Relaxed structures from a DFT study of interstitial H near the interface of amorphous Al2O3 on amorphous InGaZnO4

They can include metastable forms and reference structures, such as a clean host or a free molecule. Learned potentials proposed many of the starting structures, and made any amorphous part.

A periodic cell (Al52Ga20HIn20O158Zn20, charge -1), relaxed in r2SCAN:
271
Lattice="11 0 0 0 11 0 0 0 25.6374" pbc="T T T"
O 0.425 9.951 0.111
O 7.534 9.514 0.246
Ga 8.272 3.687 0.336
In 2.532 3.929 0.509
Zn 6.833 0.278 0.577
Zn 3.538 0.534 0.717
O 5.669 7.206 0.662
Ga 5.676 5.299 1.069
O 8.941 5.254 1.083
In 10.913 6.133 1.124
In 3.524 7.498 1.133
O 1.373 7.702 1.133
O 5.841 3.18 1.171
O 3.825 5.369 1.312
In 9.34 9.126 1.284
O 9.07 2.568 1.6
O 3.302 9.83 1.645
O 0.424 0.933 1.729
O 3.097 2.198 1.698
Zn 10.979 2.848 1.714
Zn 1.404 9.651 1.802
H 6.818 9.104 2.131
O 0.916 4.479 2.163
O 5.758 0.206 2.33
Ga 5.726 2.055 2.564
O 9.76 7.361 2.576
O 6.402 5.534 2.827
Ga 10.223 0.08 2.883
O 7.355 8.906 2.911
Zn 8.492 5.734 2.971
O 4.276 7.715 3.13
Ga 2.794 2.012 3.49
Zn 8.835 2.719 3.523
O 0.465 9.657 3.53
In 4.081 9.846 3.592
O 7.129 1.923 3.759
O 1.235 6.717 3.787
O 4.579 2.646 3.917
Zn 5.037 4.723 4.002
Ga 1.381 4.875 3.955
Ga 10.851 7.898 3.973
In 6.178 7.452 4.064
In 7.147 10.782 4.209
O 2.85 0.4 4.33
O 10.027 1.26 4.33
O 1.508 2.994 4.31
O 9.341 4.41 4.269
Zn 3.03 7.055 4.542
O 3.233 5.085 4.608
O 5.652 9.445 4.934
O 7.928 6.81 4.977
Zn 1.522 10.137 5.114
O 2.927 8.821 5.29
O 8.629 9.996 5.448
Ga 5.68 2.415 5.515
O 6.211 4.183 5.499
Zn 0.086 3.005 5.647
O 10.587 8.096 5.753
O 0.84 4.918 5.915
O 5.104 6.757 5.928
O 6.668 0.984 6.015
In 8.257 4.926 5.951
In 9.696 0.518 6.345
In 2.767 4.114 6.475
In 8.593 8.174 6.523
O 4.14 2.404 6.632
In 4.527 8.579 6.696
Zn 0.203 6.516 6.77
O 0.719 10.749 6.77
O 9.691 2.603 6.937
Zn 2.733 0.981 7.069
O 1.48 2.543 7.178
Zn 5.64 5.423 7.298
O 4.212 10.582 7.315
O 9.306 6.294 7.392
O 1.502 7.618 7.697
O 6.876 8.805 7.688
In 6.392 10.914 7.735
O 7.38 4.398 7.789
Ga 0.768 9.283 7.922
O 8.473 0.414 8.12
O 4.026 4.564 8.093
In 8.102 2.545 8.473
Ga 4.417 2.73 8.585
O 6.087 1.902 8.704
O 10.067 9.091 8.707
In 0.251 3.053 8.81
O 4.22 8.355 8.854
Zn 8.43 5.532 9.024
O 3.311 1.222 9.142
O 5.972 6.14 9.217
Ga 3.848 10.226 9.157
O 1.965 9.807 9.32
Zn 2.341 7.522 9.405
O 9.42 3.812 9.601
In 6.278 8.174 9.65
O 10.944 1.194 9.694
O 5.673 10.385 9.827
O 1.715 3.935 9.981
In 9.397 10.894 9.961
Zn 1.664 0.53 10.147
O 8.299 7.093 10.238
Ga 9.992 7.899 10.181
Ga 4.71 5.302 10.259
O 4.559 3.44 10.402
O 0.494 6.944 10.437
Zn 6.123 1.268 10.589
O 8.077 1.458 10.578
O 3.25 6.456 10.698
Ga 2.883 3.032 11.173
O 9.761 9.375 11.35
In 1.23 5.371 11.588
O 2.197 1.434 11.736
In 9.2 2.824 11.665
O 3.385 9.364 11.833
O 5.452 5.934 11.969
Zn 7.528 6.265 11.96
Ga 4.23 7.518 11.959
O 5.898 8.495 11.956
O 10.954 3.708 12.163
O 5.225 1.225 12.256
O 8.143 4.515 12.382
Zn 5 10.331 12.381
O 2.84 4.282 12.504
O 10.14 1.133 12.818
Ga 0.966 1.3 13.081
Ga 9.799 8.921 13.13
O 8.304 7.727 13.228
Ga 2.283 9.115 13.317
Zn 4.368 4.921 13.395
O 0.555 8.264 13.449
O 3.272 7.336 13.494
Ga 5.93 2.048 13.7
O 0.606 5.588 13.681
O 7.781 2.19 13.805
Ga 6.697 8.436 13.761
Al 0.003 3.982 13.914
O 1.531 10.761 13.917
O 5.874 3.858 13.999
Al 7.767 4.06 14.047
O 6.26 10.191 14.062
O 1.013 2.613 14.348
O 9.489 9.919 14.618
Al 0.654 6.969 14.677
In 9.304 1.052 14.799
O 9.475 3.85 14.837
O 7.474 5.577 15.028
O 3.114 9.228 15.093
O 5.737 7.608 15.209
O 4.139 5.693 15.339
Al 3.663 7.507 15.313
O 5.316 1.449 15.381
O 10.215 7.23 15.641
Al 1.953 10.438 15.655
Al 6.189 10.928 15.665
Al 5.838 5.674 15.818
O 1.995 6.771 15.755
O 3.072 3.403 15.854
Al 1.394 2.532 16.112
Al 2.49 5.056 16.114
Al 8.645 6.481 16.054
Al 9.831 8.971 16.098
O 7.829 0.288 16.231
O 2.241 1.004 16.309
O 10.53 1.874 16.433
Al 4.593 2.752 16.423
O 0.699 4.266 16.37
O 8.182 8.234 16.36
O 0.476 9.667 16.379
Al 9.839 3.574 16.676
O 5.751 4.087 16.77
O 5.529 9.754 16.787
Al 6.504 8.214 16.926
O 8.071 2.785 17.225
O 8.911 5.126 17.194
O 3.977 7.678 17.29
O 6.638 6.388 17.358
Al 7.282 4.293 17.626
O 2.731 10.167 17.698
Al 7.901 1.136 17.781
O 4.292 1.925 17.936
O 2.597 5.226 17.882
Al 4.199 9.321 17.853
O 1.528 2.541 18.106
Al 0.988 9.583 18.092
Al 2.629 1.048 18.159
Al 2.755 6.894 18.339
O 10.276 3.482 18.531
Al 1.123 4.325 18.495
O 10.174 9.086 18.54
O 6.482 0.527 18.647
O 1.374 7.944 18.55
Al 10.884 1.788 18.713
O 6.738 8.501 18.706
O 9.324 0.8 18.766
O 0.085 5.749 18.822
O 0.857 0.189 18.863
Al 7.192 6.785 19.138
Al 9.448 5.039 19.219
O 7.456 4.731 19.331
O 8.927 6.83 19.326
Al 10.687 7.424 19.252
Al 5.113 1.505 19.478
O 4.552 9.345 19.637
Al 9.482 10.286 19.667
Al 6.38 9.963 19.797
O 3.336 0.874 19.893
O 3.453 6.77 19.959
O 1.824 4.271 20.29
O 5.942 6.39 20.343
O 5.977 2.803 20.448
O 0.423 1.892 20.499
O 7.991 10.165 20.515
Al 0.964 0.176 20.753
Al 6.139 4.626 20.784
Al 4.841 7.761 20.765
O 2.057 9.735 20.837
O 5.57 0.351 20.88
Al 3.743 10.453 20.949
O 9.756 4.733 20.957
Al 2.92 5.47 21.018
O 0.11 7.457 20.973
O 10.434 10.348 21.108
Al 1.279 3.044 21.444
O 6.2 8.777 21.462
O 4.355 4.58 21.604
Al 6.58 1.666 21.821
Al 0.046 5.797 21.834
Al 1.655 8.155 21.769
O 3.613 8.262 22.023
Al 7.585 9.619 22.148
O 8.248 2.345 22.236
O 1.829 6.275 22.151
O 7.176 4.862 22.301
Al 8.856 4.196 22.395
O 2.675 2.48 22.453
O 1.022 0.409 22.564
O 0.426 3.99 22.638
O 3.857 10.945 22.742
Al 4.114 3.398 22.905
Al 10.604 10.22 22.91
O 6.966 0.109 23.008
O 9.038 9.083 23.018
O 5.584 2.426 23.113
O 9.79 5.974 23.122
Al 2.482 0.896 23.293
O 0.732 8.787 23.261
O 5.019 6.436 23.583
Al 6.57 5.758 23.717
Al 4.13 7.9 23.653
Al 5.325 10.825 23.726
Al 9.272 7.487 23.828
Al 8.709 1.731 23.856
O 10.001 0.555 24.167
O 9.297 3.544 24.188
O 7.564 7.162 24.22
O 5.353 9.126 24.241
Al 0.08 3.952 24.336
O 4.021 3.492 24.674
O 2.829 8.052 24.787
O 2.213 0.694 24.966
Al 5.684 2.682 25.004
Al 1.036 8.401 25.021
O 7.48 1.96 25.147
O 6.646 4.588 25.091
O 5.163 0.826 25.202
O 0.988 5.177 25.187
Al 6.544 8.232 25.208
O 10.204 7.729 25.316
O 0.562 2.613 25.374
Al 0.485 0.762 25.495

A periodic cell (Al52Ga20HIn20O158Zn20, charge -1), relaxed in r2SCAN:
271
Lattice="11 0 0 0 11 0 0 0 25.6374" pbc="T T T"
Ga 8.263 3.742 0.236
O 7.705 9.625 0.196
O 0.287 9.912 0.215
In 2.587 3.978 0.503
Zn 3.395 0.563 0.649
O 5.768 7.292 0.663
H 5.596 0.292 0.994
Zn 7.882 0.618 0.973
Ga 5.729 5.372 1.041
O 5.856 3.264 1.107
O 9.095 5.156 1.127
In 3.624 7.561 1.058
O 1.423 7.719 1.09
In 9.458 9.006 1.054
O 3.875 5.441 1.234
In 0.014 6.118 1.175
O 8.94 2.458 1.514
O 3.091 2.217 1.635
Zn 10.883 2.878 1.612
O 3.373 9.845 1.601
O 0.39 0.966 1.724
Zn 1.481 9.608 1.827
O 6.004 0.388 1.893
O 0.945 4.393 2.137
Ga 5.806 2.148 2.5
O 9.658 7.467 2.517
O 8.863 10.604 2.462
O 6.419 5.537 2.83
Zn 8.465 5.748 2.946
Ga 10.461 0.267 3.139
O 4.282 7.655 3.097
Ga 2.828 1.982 3.433
Zn 8.843 2.785 3.501
O 0.416 9.655 3.481
O 1.075 6.653 3.62
In 4.172 9.78 3.574
O 7.164 1.92 3.717
O 4.612 2.587 3.854
Ga 1.337 4.808 3.941
Zn 5.031 4.664 3.988
Ga 10.746 7.889 3.977
O 2.84 0.306 4.145
O 9.35 4.46 4.214
O 6.085 9.412 4.207
O 1.6 2.948 4.345
Zn 2.889 7.033 4.3
In 6.085 7.318 4.273
In 7.508 10.878 4.271
O 10.076 1.42 4.508
O 3.217 5.105 4.523
O 7.97 6.861 5.014
Zn 1.559 10.096 5.08
O 2.95 8.764 5.157
Ga 5.66 2.354 5.519
O 6.21 4.128 5.482
O 8.856 10.021 5.579
Zn 0.086 2.942 5.66
O 0.842 4.89 5.849
O 10.711 8.066 5.769
O 6.565 0.844 5.955
In 8.308 4.929 5.964
O 5.066 6.796 6.09
In 2.765 4.024 6.38
In 9.822 0.535 6.616
O 4.088 2.284 6.569
In 8.715 8.185 6.667
Zn 0.318 6.487 6.779
O 0.87 10.718 6.777
O 9.665 2.655 7.023
In 3.885 8.234 6.99
Zn 2.686 0.892 7.11
O 1.446 2.522 7.179
O 4.137 10.352 7.339
Zn 5.649 5.39 7.378
O 9.438 6.239 7.406
O 1.762 7.633 7.649
In 6.33 10.806 7.725
O 7.394 4.443 7.795
O 7.01 8.787 7.799
Ga 0.817 9.244 7.933
O 3.992 4.489 8.008
O 8.396 0.41 8.204
In 8.041 2.562 8.521
Ga 4.363 2.699 8.545
O 6.029 1.872 8.631
O 10.099 8.981 8.597
In 0.213 3.073 8.805
Zn 8.514 5.513 9.035
O 3.279 1.165 9.108
O 4.187 8.302 9.104
O 5.915 6.096 9.281
Ga 3.841 10.199 9.252
O 1.929 9.742 9.389
O 10.882 1.111 9.499
Zn 2.246 7.576 9.622
O 9.404 3.813 9.665
In 6.312 8.135 9.674
O 5.64 10.408 9.886
O 1.681 3.889 10.021
Zn 1.584 0.528 10.079
Ga 9.981 7.893 10.146
In 9.287 10.96 10.085
O 8.31 7.058 10.249
O 4.527 3.397 10.384
Ga 4.696 5.265 10.353
O 0.485 6.919 10.421
Zn 6.041 1.326 10.562
O 7.993 1.558 10.62
O 3.196 6.371 10.793
Ga 2.868 2.985 11.193
O 9.77 9.36 11.321
In 1.213 5.315 11.615
O 2.143 1.382 11.679
In 9.171 2.884 11.714
O 3.396 9.341 11.817
O 5.434 5.909 12.034
Zn 7.525 6.285 11.978
Ga 4.227 7.495 11.977
O 5.905 8.462 11.988
O 5.175 1.229 12.261
O 10.945 3.682 12.271
Zn 5.041 10.318 12.313
O 8.104 4.543 12.424
O 2.83 4.193 12.557
O 10.09 1.063 12.737
Ga 0.913 1.267 13.02
Ga 9.804 8.931 13.12
O 8.314 7.738 13.251
Ga 2.297 9.121 13.304
Zn 4.345 4.88 13.429
O 0.558 8.278 13.43
O 3.258 7.353 13.514
Ga 5.917 2.031 13.694
O 0.616 5.606 13.671
O 7.77 2.184 13.792
Ga 6.697 8.441 13.774
O 1.527 10.755 13.887
O 5.859 3.834 14.048
Al 0.054 3.994 14.052
Al 7.739 4.055 14.073
O 6.275 10.2 14.059
O 0.957 2.498 14.346
O 9.5 9.935 14.615
Al 0.665 6.992 14.659
In 9.308 1.064 14.773
O 9.437 3.818 14.851
O 7.463 5.578 15.052
O 3.127 9.25 15.098
O 5.737 7.611 15.229
O 4.124 5.704 15.346
Al 3.655 7.523 15.319
O 5.315 1.448 15.388
O 10.225 7.245 15.628
Al 1.949 10.454 15.616
Al 6.195 10.933 15.66
O 3.07 3.408 15.824
Al 5.822 5.696 15.828
O 1.986 6.796 15.767
Al 8.658 6.497 16.031
Al 1.407 2.528 16.082
O 0.672 4.272 16.111
Al 2.46 5.061 16.08
Al 9.841 8.983 16.092
O 7.833 0.317 16.222
O 2.244 1.003 16.305
Al 4.597 2.77 16.404
O 8.19 8.241 16.358
O 0.491 9.676 16.36
O 10.529 1.88 16.489
Al 9.819 3.588 16.665
O 5.735 4.111 16.789
O 5.542 9.76 16.79
Al 6.515 8.221 16.926
O 8.068 2.828 17.238
O 8.926 5.162 17.198
O 3.971 7.681 17.293
O 6.635 6.396 17.378
Al 7.274 4.344 17.624
O 2.744 10.182 17.715
Al 7.893 1.17 17.765
Al 4.202 9.326 17.841
O 4.284 1.948 17.922
O 2.538 5.223 17.855
Al 2.632 1.064 18.138
O 1.542 2.592 18.057
Al 1.004 9.601 18.066
Al 2.735 6.894 18.319
O 10.315 3.529 18.495
O 10.176 9.108 18.511
O 6.478 0.555 18.637
Al 10.877 1.804 18.614
Al 1.149 4.323 18.61
O 1.374 7.966 18.553
O 9.314 0.828 18.748
O 6.754 8.52 18.707
O 0.862 0.221 18.811
O 0.115 5.769 18.857
Al 7.205 6.806 19.141
Al 9.458 5.066 19.198
O 7.469 4.759 19.336
O 8.943 6.855 19.331
Al 10.695 7.455 19.254
Al 5.104 1.532 19.459
O 4.562 9.363 19.627
Al 9.474 10.31 19.63
Al 6.384 9.99 19.78
O 3.326 0.904 19.889
O 3.451 6.773 19.941
O 1.863 4.275 20.327
O 5.944 6.414 20.337
O 0.44 1.935 20.429
O 5.963 2.833 20.432
O 7.994 10.195 20.501
Al 0.976 0.22 20.69
Al 4.847 7.787 20.737
Al 6.145 4.653 20.782
O 2.064 9.771 20.826
O 5.566 0.374 20.864
O 9.78 4.727 20.927
Al 3.755 10.48 20.941
Al 2.942 5.499 21.043
O 0.115 7.492 20.981
O 10.451 10.375 21.05
Al 1.29 3.024 21.454
O 6.207 8.8 21.456
O 4.37 4.601 21.617
Al 6.577 1.687 21.782
Al 0.061 5.801 21.802
Al 1.673 8.19 21.754
O 3.626 8.286 22
O 1.831 6.308 22.15
Al 7.592 9.643 22.132
O 8.243 2.377 22.172
O 7.178 4.904 22.297
Al 8.856 4.234 22.365
O 0.995 0.486 22.502
O 2.689 2.476 22.471
O 0.454 4.007 22.627
O 3.871 10.946 22.744
Al 10.612 10.251 22.839
Al 4.132 3.401 22.898
O 7.003 0.153 22.988
O 9.077 9.104 22.959
O 5.591 2.411 23.101
O 9.77 5.969 23.06
Al 2.468 0.873 23.271
O 0.773 8.872 23.251
O 5.031 6.48 23.577
Al 4.191 7.971 23.627
Al 6.6 5.847 23.707
Al 9.296 7.496 23.745
Al 5.359 10.883 23.749
Al 8.667 1.723 23.773
O 9.966 0.544 24.15
O 9.299 3.555 24.136
O 7.595 7.259 24.196
O 5.411 9.18 24.246
Al 0.087 3.943 24.316
O 4.048 3.513 24.659
O 2.866 8.121 24.748
O 2.077 0.563 24.915
Al 5.646 2.597 25.005
Al 1.069 8.404 24.985
O 7.474 1.991 25.084
O 6.75 4.732 25.104
O 5.037 0.861 25.186
O 1.017 5.144 25.186
O 10.309 7.635 25.201
Al 6.639 8.369 25.244
O 0.492 2.576 25.342
Al 0.392 0.748 25.479

A periodic cell (Al52Ga20HIn20O158Zn20, charge +1), relaxed in r2SCAN:
271
Lattice="11 0 0 0 11 0 0 0 25.6374" pbc="T T T"
Ga 8.372 3.821 0.163
O 0.27 9.877 0.243
O 7.611 9.55 0.309
In 2.631 3.949 0.51
Zn 3.458 0.482 0.675
O 5.735 7.225 0.679
In 9.412 8.994 1.031
Ga 5.734 5.328 1.069
O 9.036 5.289 1.12
In 10.991 6.094 1.127
In 3.605 7.51 1.079
O 1.403 7.662 1.109
Zn 8.095 0.944 1.23
O 5.816 3.21 1.153
O 3.881 5.389 1.336
H 5.624 10.866 1.344
O 9.112 2.644 1.512
Zn 0.044 2.853 1.603
O 3.301 9.727 1.614
O 0.415 0.937 1.743
O 3.125 2.179 1.677
Zn 1.434 9.552 1.833
O 5.432 0.188 2.241
O 0.957 4.423 2.169
Ga 5.653 2.026 2.465
O 8.914 10.595 2.469
O 9.668 7.494 2.555
O 6.433 5.532 2.868
Zn 8.477 5.768 2.948
O 4.341 7.641 3.125
Ga 10.5 0.275 3.18
O 7.308 1.655 3.229
Ga 2.837 1.948 3.465
Zn 8.813 2.804 3.5
O 0.431 9.659 3.523
In 4.228 9.776 3.541
O 1.127 6.663 3.696
O 4.648 2.55 3.918
Zn 5.044 4.63 3.969
Ga 1.366 4.81 3.951
Ga 10.78 7.886 3.977
O 2.885 0.287 4.19
O 9.302 4.45 4.242
Zn 2.944 7.022 4.319
In 6.104 7.303 4.291
In 7.557 10.837 4.301
O 1.619 2.936 4.36
O 6.108 9.389 4.375
O 10.054 1.425 4.528
O 3.242 5.08 4.556
O 7.975 6.87 5.049
Zn 1.609 10.072 5.069
O 3.003 8.755 5.169
O 6.263 4.072 5.441
Ga 5.596 2.364 5.611
Zn 0.058 2.879 5.636
O 8.862 10.079 5.717
O 0.814 4.85 5.848
O 10.71 8.058 5.769
O 6.665 0.943 5.918
In 8.279 4.937 5.975
O 5.087 6.758 6.104
In 2.728 4 6.38
O 4.04 2.258 6.594
Zn 0.319 6.469 6.747
In 8.744 8.184 6.698
O 0.912 10.682 6.766
In 9.867 0.493 6.858
In 3.955 8.244 6.974
Zn 2.673 0.855 7.108
O 9.66 2.616 7.066
O 1.424 2.493 7.173
O 4.208 10.355 7.322
Zn 5.632 5.404 7.433
O 9.439 6.199 7.388
O 1.812 7.579 7.606
In 6.395 10.812 7.695
O 7.374 4.448 7.806
O 6.999 8.766 7.778
Ga 0.856 9.174 7.879
O 3.976 4.471 7.982
O 8.388 0.394 8.382
In 8.016 2.57 8.544
O 10.136 8.88 8.472
O 6.005 1.874 8.591
Ga 4.334 2.694 8.556
In 0.205 3.07 8.794
Zn 8.509 5.53 9.033
O 3.284 1.134 9.088
O 4.203 8.29 9.082
Ga 3.872 10.185 9.231
O 10.887 1.028 9.291
O 5.905 6.096 9.312
O 1.951 9.714 9.335
Zn 2.253 7.547 9.591
O 9.418 3.84 9.653
In 6.314 8.151 9.674
O 5.672 10.397 9.849
Zn 1.581 0.505 10.003
O 1.65 3.908 10.008
Ga 9.976 7.93 10.087
O 8.3 7.091 10.213
In 9.344 0.199 10.411
O 4.492 3.396 10.378
Ga 4.691 5.264 10.392
O 0.466 6.93 10.384
Zn 5.994 1.316 10.538
O 7.908 1.728 10.642
O 3.184 6.369 10.79
Ga 2.826 3.006 11.193
O 9.739 9.364 11.275
O 2.1 1.385 11.601
In 1.18 5.34 11.619
In 9.129 3.025 11.724
O 3.401 9.345 11.793
Zn 7.496 6.371 11.985
Ga 4.221 7.496 11.979
O 5.912 8.453 11.976
O 5.412 5.908 12.052
O 5.172 1.217 12.251
O 10.959 3.655 12.288
O 10.069 1.001 12.41
Zn 5.016 10.313 12.362
O 8.108 4.654 12.452
O 2.797 4.197 12.567
Ga 0.858 1.241 12.925
Ga 9.802 8.952 13.09
O 8.306 7.792 13.238
Ga 2.281 9.118 13.275
O 0.537 8.282 13.395
Zn 4.331 4.86 13.453
O 3.234 7.362 13.497
O 0.534 5.624 13.634
Ga 5.95 2.016 13.671
O 7.82 2.197 13.721
Ga 6.691 8.461 13.801
O 1.496 10.756 13.824
O 5.875 3.817 14.009
Al 0.038 3.998 14.092
Al 7.721 4.101 14.081
O 6.258 10.219 14.062
O 0.763 2.368 14.339
Al 0.631 7 14.639
O 9.519 10.01 14.565
In 9.313 1.121 14.795
O 9.396 3.811 14.862
O 7.441 5.621 15.048
O 3.097 9.264 15.067
O 5.717 7.639 15.231
O 4.118 5.714 15.329
Al 3.627 7.537 15.313
O 5.334 1.471 15.369
O 10.197 7.282 15.608
Al 1.918 10.471 15.569
O 1.964 6.789 15.725
Al 6.186 10.95 15.675
O 3.053 3.399 15.762
Al 5.81 5.745 15.847
O 0.669 4.258 15.985
Al 8.635 6.528 16.048
Al 1.38 2.511 16.058
Al 2.445 5.057 16.051
Al 9.825 9.027 16.058
O 7.832 0.338 16.221
O 2.236 1.002 16.279
O 8.171 8.296 16.323
O 0.472 9.704 16.342
Al 4.59 2.789 16.382
O 10.5 1.887 16.515
Al 9.778 3.588 16.685
O 5.728 4.142 16.773
O 5.529 9.778 16.801
Al 6.516 8.257 16.945
O 8.92 5.175 17.19
O 8.05 2.838 17.254
O 3.953 7.689 17.281
O 6.65 6.432 17.377
Al 7.262 4.362 17.632
O 2.741 10.194 17.714
Al 7.894 1.176 17.781
O 2.509 5.219 17.823
O 4.287 1.964 17.9
Al 4.19 9.332 17.857
O 1.537 2.6 18.029
Al 2.636 1.066 18.125
Al 0.999 9.612 18.053
Al 2.73 6.885 18.318
O 10.321 3.539 18.491
O 1.374 7.969 18.526
O 10.183 9.119 18.515
O 6.477 0.56 18.646
Al 10.88 1.807 18.629
Al 1.169 4.314 18.655
O 6.768 8.54 18.72
O 0.869 0.227 18.817
O 9.312 0.836 18.768
O 0.133 5.759 18.905
Al 9.464 5.066 19.23
Al 7.22 6.822 19.157
O 7.466 4.786 19.338
O 8.959 6.859 19.331
Al 10.711 7.463 19.256
Al 5.108 1.548 19.448
O 4.572 9.379 19.643
Al 9.484 10.312 19.642
Al 6.394 10.006 19.799
O 3.365 0.913 19.879
O 3.466 6.76 19.93
O 1.918 4.245 20.332
O 0.467 1.938 20.434
O 5.97 2.862 20.418
O 5.964 6.438 20.363
O 8.006 10.194 20.522
Al 0.982 0.219 20.708
Al 4.845 7.797 20.746
Al 6.159 4.679 20.799
O 5.607 0.406 20.9
O 9.772 4.69 20.947
O 2.09 9.787 20.85
O 0.136 7.51 20.976
Al 3.773 10.503 20.956
Al 2.964 5.495 21.055
O 10.462 10.373 21.063
Al 1.325 3.01 21.473
O 6.196 8.824 21.48
O 4.391 4.598 21.644
Al 6.569 1.754 21.756
Al 0.063 5.805 21.792
Al 1.688 8.183 21.761
O 3.627 8.249 22.016
O 1.834 6.297 22.142
Al 7.612 9.607 22.138
O 8.238 2.323 22.263
O 7.192 4.868 22.318
Al 8.882 4.19 22.42
O 1.004 0.484 22.531
O 2.717 2.455 22.501
O 0.479 4.002 22.623
Al 10.633 10.222 22.846
O 3.906 10.936 22.766
Al 4.155 3.391 22.923
O 9.79 6.005 23.025
O 9.084 9.077 22.967
O 7.09 0.119 23.096
O 5.621 2.396 23.133
Al 2.488 0.847 23.302
O 0.793 8.86 23.266
O 5.036 6.443 23.616
Al 4.183 7.928 23.644
Al 6.603 5.8 23.728
Al 8.445 1.345 23.757
Al 9.289 7.477 23.751
Al 5.374 10.853 23.806
O 9.945 0.454 24.17
O 9.341 3.7 24.181
O 7.595 7.213 24.22
Al 0.126 3.894 24.308
O 5.399 9.142 24.269
O 4.077 3.497 24.686
O 2.857 8.058 24.769
O 2.114 0.487 24.948
Al 5.678 2.576 25.048
Al 1.069 8.375 24.992
O 6.735 4.67 25.135
O 5.09 0.84 25.235
O 7.535 1.953 25.186
O 1.05 5.083 25.21
O 10.303 7.621 25.208
O 0.545 2.514 25.318
Al 6.614 8.301 25.264
Al 0.413 0.697 25.469
